Relaxed structures: C2 Ni5Ge3(100) on P-3m1 BaMg2Sb2(10-11)

3 cells of Ni5Ge3(100) on 3 of BaMg2Sb2(10-11), with [011] along [2-1-1-3]; the film is strained by +3.6% and +0.7% in the plane and −1.9% along its normal. The learned potential PET-MAD placed the film on the substrate, for up to three pairs of terminations. DFT then relaxed up to 6 Å on each side of the interface, with the rest of the substrate held and the rest of the film rigid, and the same atoms of each slab alone.

The interface (18 Ba, 54 Ge, 36 Mg, 90 Ni and 36 Sb atoms), relaxed in r2SCAN+rVV10:
234
Lattice="2.3879 9.1385 0 -14.3277 0 0 0 0 48" pbc="T T F"
Mg -11.938 4.942 7.219
Mg -7.162 4.942 7.219
Mg -2.386 4.942 7.219
Sb -9.549 6.345 7.577
Sb -4.773 6.345 7.577
Sb 0.003 6.345 7.577
Ba -11.937 8.935 7.802
Ba -7.161 8.935 7.802
Ba -2.385 8.935 7.802
Sb -11.938 2.319 8.054
Sb -7.162 2.319 8.054
Sb -2.386 2.319 8.054
Mg -9.549 3.673 8.955
Mg -4.773 3.673 8.955
Mg 0.003 3.673 8.955
Mg -9.549 6.783 10.444
Mg -4.773 6.783 10.444
Mg 0.003 6.783 10.444
Sb -11.94 8.212 11.254
Sb -7.164 8.212 11.254
Sb -2.388 8.212 11.254
Ba -11.94 1.651 11.522
Ba -7.164 1.651 11.522
Ba -2.388 1.651 11.522
Sb -9.552 4.226 11.761
Sb -4.776 4.226 11.761
Sb 0 4.226 11.761
Mg -11.94 5.632 12.593
Mg -7.164 5.632 12.593
Mg -2.388 5.632 12.593
Mg -11.94 8.68 14.139
Mg -7.164 8.68 14.139
Mg -2.388 8.68 14.139
Sb -11.94 0.948 14.971
Sb -7.164 0.948 14.971
Sb -2.388 0.948 14.971
Ba -9.552 3.523 15.21
Ba -4.776 3.523 15.21
Ba 0 3.523 15.21
Sb -11.94 6.098 15.449
Sb -7.164 6.098 15.449
Sb -2.388 6.098 15.449
Mg -9.552 7.504 16.282
Mg -4.776 7.504 16.282
Mg 0 7.504 16.282
Mg -11.94 1.413 17.827
Mg -7.164 1.413 17.827
Mg -2.388 1.413 17.827
Sb -9.552 2.82 18.659
Sb -4.776 2.82 18.659
Sb 0 2.82 18.659
Ba -11.94 5.395 18.898
Ba -7.164 5.395 18.898
Ba -2.388 5.395 18.898
Sb -9.552 7.97 19.137
Sb -4.776 7.97 19.137
Sb 0 7.97 19.137
Mg -9.552 0.237 19.97
Mg -4.776 0.237 19.97
Mg 0 0.237 19.97
Mg -9.552 3.285 21.515
Mg -4.776 3.285 21.515
Mg 0 3.285 21.515
Sb -11.94 4.692 22.347
Sb -7.164 4.692 22.347
Sb -2.388 4.692 22.347
Ba -9.539 7.259 22.627
Ba -4.794 7.283 22.569
Ba 0.021 7.274 22.576
Sb -4.737 0.707 22.729
Sb -9.554 0.671 22.806
Sb 0.01 0.68 22.784
Mg -11.925 2.042 23.485
Mg -2.329 2.109 23.548
Mg -7.17 2.036 23.554
Mg -7.211 5.157 25.244
Mg -11.922 5.269 25.239
Mg -2.337 5.461 25.207
Ba -4.655 0.254 26.042
Sb -4.841 6.646 25.973
Sb -9.575 6.595 26.127
Sb 0.022 6.861 26.125
Ba -0.012 0.072 26.268
Sb -11.933 2.523 26.315
Sb -7.152 2.378 26.387
Sb -2.216 2.868 26.371
Ba -7.241 9.122 26.486
Mg -4.805 3.943 26.951
Mg -9.49 3.739 27.125
Mg 0.309 4.415 27.323
Ge -11.458 5.038 28.542
Ge -7.778 5.318 28.504
Ge -2.628 1.278 28.613
Ge -5.198 7.823 28.603
Ni 0.054 7.98 28.623
Ni -6.845 1.041 28.742
Ge -13.456 2.041 28.684
Ge -2.502 8.103 28.745
Ni -9.779 6.88 28.841
Ni -1.218 3.245 28.934
Ni -11.072 2.284 28.957
Ni -5.449 5.305 29.009
Ge -3.145 4.668 29.349
Ge -11.88 7.866 29.314
Ge -8.738 2.118 29.589
Ge -5.566 2.994 29.63
Ge -8.708 9.031 29.662
Ni -9.558 4.309 29.785
Ni -7.289 7.154 29.779
Ni -0.749 0.838 29.887
Ni -4.504 0.969 29.949
Ni -13.142 4.005 29.915
Ge -0.001 5.972 29.862
Ni -3.795 6.741 30.102
Ni -2.77 2.68 30.717
Ni -5.852 8.993 30.67
Ni -12.704 1.563 30.837
Ni -7.147 4.627 30.771
Ni -11.408 5.857 30.772
Ni -1.497 7.655 30.807
Ni -7.003 1.934 31.223
Ni -1.654 4.912 31.202
Ni 1.015 7.687 31.162
Ni -10.345 8.097 31.169
Ni -10.274 1.429 31.291
Ni -4.676 4.49 31.337
Ge -9.007 6.056 31.309
Ge -0.377 2.84 31.383
Ge -11.359 3.564 31.443
Ge -3.538 8.896 31.442
Ge -2.679 0.483 31.537
Ge -5.779 6.629 31.508
Ni 0.949 5.09 32.133
Ni -7.74 8.06 32.114
Ni -4.58 1.974 32.202
Ni -8.947 3.588 32.156
Ni -0.194 0.571 32.252
Ni -3.311 6.616 32.322
Ge -6.591 3.618 32.844
Ge -1.001 6.573 32.843
Ge -12.16 0.524 32.865
Ge -8.696 0.798 32.858
Ge -3.118 3.793 32.886
Ge -11.92 6.912 32.872
Ni -6.364 0.871 33.519
Ni -10.803 2.54 33.541
Ni -0.777 3.904 33.496
Ni -9.548 6.945 33.468
Ni 0.361 8.547 33.539
Ni -5.221 5.58 33.576
Ge -3.941 0.873 34.235
Ge -12.697 3.92 34.235
Ge -7.125 6.966 34.235
Ge -0.691 1.547 34.278
Ge -9.447 4.594 34.278
Ge -3.875 7.64 34.278
Ni -8.274 2.525 34.385
Ni -4.983 3.001 34.391
Ni -2.702 5.572 34.385
Ni 0.589 6.047 34.391
Ni -11.458 8.618 34.385
Ni -8.166 9.093 34.391
Ni -8.081 0.033 35.116
Ni -12.461 1.556 35.118
Ni -2.509 3.079 35.116
Ni -6.89 4.603 35.118
Ni -11.265 6.125 35.116
Ni -1.318 7.649 35.118
Ni -5.609 0.1 35.843
Ni -2.309 0.586 35.846
Ni -0.038 3.146 35.843
Ni -11.065 3.632 35.846
Ni -8.793 6.192 35.843
Ni -5.493 6.678 35.846
Ge -9.898 1.557 35.947
Ge -4.326 4.604 35.947
Ge 1.246 7.65 35.947
Ge -6.65 2.227 36.004
Ge -1.079 5.273 36.004
Ge -9.834 8.319 36.004
Ni -14.117 0.462 36.648
Ni -8.545 3.509 36.648
Ni -2.974 6.555 36.648
Ni -4.315 2.326 36.676
Ni 1.257 5.373 36.676
Ni -7.499 8.419 36.676
Ge -1.968 2.442 37.327
Ge -10.723 5.488 37.327
Ge -5.151 8.534 37.327
Ge -12.71 2.346 37.357
Ge -7.138 5.392 37.357
Ge -1.566 8.438 37.357
Ni -6.104 1.219 38.084
Ni -10.376 2.472 38.058
Ni -0.532 4.266 38.084
Ni -4.804 5.518 38.058
Ni -9.288 7.312 38.084
Ni 0.768 8.564 38.058
Ni -3.452 1.138 38.633
Ni -12.208 4.185 38.633
Ni -6.636 7.231 38.633
Ni -0.264 1.731 38.679
Ni -9.02 4.777 38.679
Ni -3.448 7.823 38.679
Ge -8.074 2.508 38.807
Ge -2.502 5.554 38.807
Ge -11.258 8.6 38.807
Ge -10.415 0.138 38.856
Ge -4.843 3.184 38.856
Ge 0.729 6.23 38.856
Ni -7.689 0.116 39.684
Ni -12.142 1.803 39.687
Ni -2.118 3.162 39.684
Ni -6.57 4.849 39.687
Ni -10.873 6.208 39.684
Ni -0.998 7.895 39.687
Ni -9.591 1.625 40.394
Ni -6.448 2.348 40.394
Ni -4.019 4.671 40.394
Ni -0.876 5.394 40.394
Ni 1.553 7.718 40.394
Ni -9.632 8.441 40.394
Ge -5.352 0.161 40.483
Ge -2.042 0.689 40.478
Ge 0.22 3.207 40.483
Ge -10.797 3.735 40.478
Ge -8.536 6.253 40.483
Ge -5.226 6.781 40.478
Ni -14.052 0.782 40.805
Ni -4.002 2.064 40.786
Ni -8.48 3.828 40.805
Ni -12.758 5.11 40.786
Ni -2.908 6.874 40.805
Ni -7.186 8.156 40.786

The strained slab of C2 Ni5Ge3(100) alone (54 Ge and 90 Ni atoms), relaxed in r2SCAN+rVV10:
144
Lattice="2.3879 9.1385 0 -14.3277 0 0 0 0 25.6" pbc="T T F"
Ge -2.472 1.83 6.619
Ge -13.431 2.207 6.624
Ge -11.227 4.875 6.619
Ge -7.858 5.253 6.624
Ge -5.656 7.921 6.618
Ge -2.287 8.299 6.624
Ni -6.636 0.665 7.305
Ni -11.093 2.357 7.284
Ni -1.065 3.712 7.306
Ni -5.521 5.403 7.284
Ni -9.82 6.758 7.306
Ni 0.051 8.449 7.285
Ge -8.708 1.947 7.584
Ge -3.135 4.995 7.585
Ge -11.892 8.041 7.587
Ge -5.587 2.93 7.751
Ge -0.015 5.976 7.75
Ge -8.77 9.022 7.752
Ni -4.236 1.017 7.994
Ni -0.713 1.13 7.997
Ni -12.992 4.063 7.994
Ni -9.468 4.174 7.997
Ni -7.42 7.109 7.994
Ni -3.897 7.221 7.997
Ni -12.71 1.537 8.912
Ni -2.684 2.817 8.906
Ni -7.138 4.584 8.913
Ni -11.44 5.863 8.906
Ni -1.567 7.63 8.912
Ni -5.868 8.909 8.906
Ni -10.247 1.388 9.435
Ni -7.15 1.979 9.427
Ni -4.675 4.434 9.435
Ni -1.577 5.025 9.428
Ni 0.895 7.479 9.436
Ni -10.332 8.071 9.428
Ge -0.269 2.93 9.541
Ge -9.025 5.976 9.541
Ge -3.453 9.023 9.541
Ge -2.571 0.503 9.58
Ge -11.326 3.55 9.58
Ge -5.754 6.596 9.581
Ni -0.203 0.557 10.34
Ni -4.57 1.944 10.286
Ni -8.959 3.604 10.341
Ni 1.002 4.99 10.287
Ni -3.387 6.65 10.34
Ni -7.754 8.037 10.286
Ge -12.162 0.589 10.997
Ge -8.703 0.778 11.033
Ge -6.59 3.634 10.997
Ge -3.131 3.824 11.033
Ge -1.018 6.681 10.997
Ge -11.886 6.87 11.033
Ni -6.349 0.856 11.655
Ni -10.799 2.546 11.686
Ni -0.777 3.902 11.655
Ni -5.227 5.592 11.686
Ni -9.532 6.948 11.655
Ni 0.345 8.639 11.686
Ge -3.951 0.884 12.368
Ge -0.701 1.558 12.411
Ge -12.707 3.93 12.368
Ge -9.457 4.604 12.411
Ge -7.135 6.976 12.368
Ge -3.885 7.651 12.411
Ni -8.284 2.536 12.518
Ni -4.992 3.012 12.524
Ni -2.712 5.582 12.518
Ni 0.579 6.058 12.524
Ni -11.467 8.628 12.518
Ni -8.176 9.104 12.524
Ni -8.091 0.043 13.249
Ni -2.519 3.09 13.249
Ni -11.275 6.136 13.249
Ni -12.471 1.567 13.251
Ni -6.899 4.613 13.251
Ni -1.328 7.659 13.251
Ni -5.619 0.111 13.976
Ni -2.319 0.597 13.979
Ni -0.048 3.157 13.976
Ni -11.074 3.643 13.979
Ni -8.803 6.203 13.976
Ni -5.502 6.689 13.979
Ge -9.908 1.568 14.081
Ge -6.66 2.238 14.137
Ge -4.336 4.614 14.081
Ge -1.088 5.284 14.137
Ge 1.236 7.661 14.081
Ge -9.844 8.33 14.137
Ni -14.127 0.473 14.781
Ni -4.325 2.337 14.809
Ni -8.555 3.519 14.781
Ni 1.247 5.383 14.809
Ni -2.983 6.566 14.781
Ni -7.509 8.43 14.809
Ge -12.719 2.356 15.49
Ge -1.977 2.452 15.46
Ge -7.148 5.403 15.49
Ge -10.733 5.498 15.46
Ge -1.576 8.449 15.49
Ge -5.161 8.545 15.46
Ni -6.114 1.23 16.217
Ni -10.386 2.483 16.191
Ni -0.542 4.276 16.217
Ni -4.814 5.529 16.191
Ni -9.298 7.323 16.217
Ni 0.758 8.575 16.191
Ni -3.462 1.149 16.766
Ni -0.274 1.742 16.812
Ni -12.218 4.195 16.766
Ni -9.03 4.788 16.812
Ni -6.646 7.242 16.766
Ni -3.458 7.834 16.812
Ge -8.084 2.519 16.94
Ge -2.512 5.565 16.94
Ge -11.268 8.611 16.94
Ge -10.425 0.149 16.989
Ge -4.853 3.195 16.989
Ge 0.719 6.241 16.989
Ni -7.699 0.126 17.817
Ni -12.152 1.813 17.82
Ni -2.127 3.172 17.817
Ni -6.58 4.86 17.82
Ni -10.883 6.219 17.817
Ni -1.008 7.906 17.82
Ni -9.6 1.636 18.527
Ni -6.458 2.359 18.527
Ni -4.029 4.682 18.527
Ni -0.886 5.405 18.527
Ni 1.543 7.729 18.527
Ni -9.642 8.451 18.527
Ge -5.362 0.172 18.616
Ge -2.051 0.7 18.611
Ge 0.21 3.218 18.616
Ge -10.807 3.746 18.611
Ge -8.546 6.264 18.616
Ge -5.235 6.792 18.611
Ni -14.062 0.793 18.938
Ni -4.012 2.075 18.919
Ni -8.49 3.839 18.938
Ni -12.768 5.121 18.919
Ni -2.918 6.885 18.938
Ni -7.196 8.167 18.919
